Relaxed surfaces of RbVCu2SeS3 (Ama2)

Miller indices refer to the conventional cell with roughly a = 7.4 Å, b = 18.6 Å, c = 5.4 Å. A slab's termination, or an adsorbate's site, needn't be the most stable one. Unless it was free, the lattice is the bulk crystal's, which may come from another functional.

A (010) slab (8 Cu, 4 Rb, 12 S, 4 Se and 4 V atoms), relaxed in r2SCAN:
32
Lattice="5.4348 0 0 0 7.5528 0 0 0 32.6004" pbc="T T F"
S 1.289 5.665 7.928
Rb 1.435 1.888 8.409
Cu 2.765 5.665 9.634
S 4.186 3.871 9.66
V 0.023 5.665 9.652
S 4.186 7.458 9.66
Se 1.344 5.665 11.601
Se 1.344 1.888 11.729
Cu 5.269 3.779 11.654
Cu 5.269 7.55 11.654
S 4.177 0.104 13.643
S 4.177 3.672 13.643
V 0.007 1.888 13.651
Cu 2.757 1.888 13.682
Rb 1.309 5.665 15.114
S 1.278 1.888 15.394
S 3.996 5.665 17.207
Rb 4.026 1.888 17.486
Cu 0.04 5.665 18.919
V 2.724 5.665 18.95
S 1.46 3.881 18.958
S 1.46 7.449 18.958
Cu 2.551 0.003 20.947
Cu 2.551 3.774 20.947
Se 4.061 5.665 20.871
Se 4.061 1.888 20.999
S 1.469 0.095 22.941
V 2.74 1.888 22.949
S 1.469 3.682 22.941
Cu 0.048 1.888 22.967
Rb 4.153 5.665 24.191
S 4.006 1.888 24.672
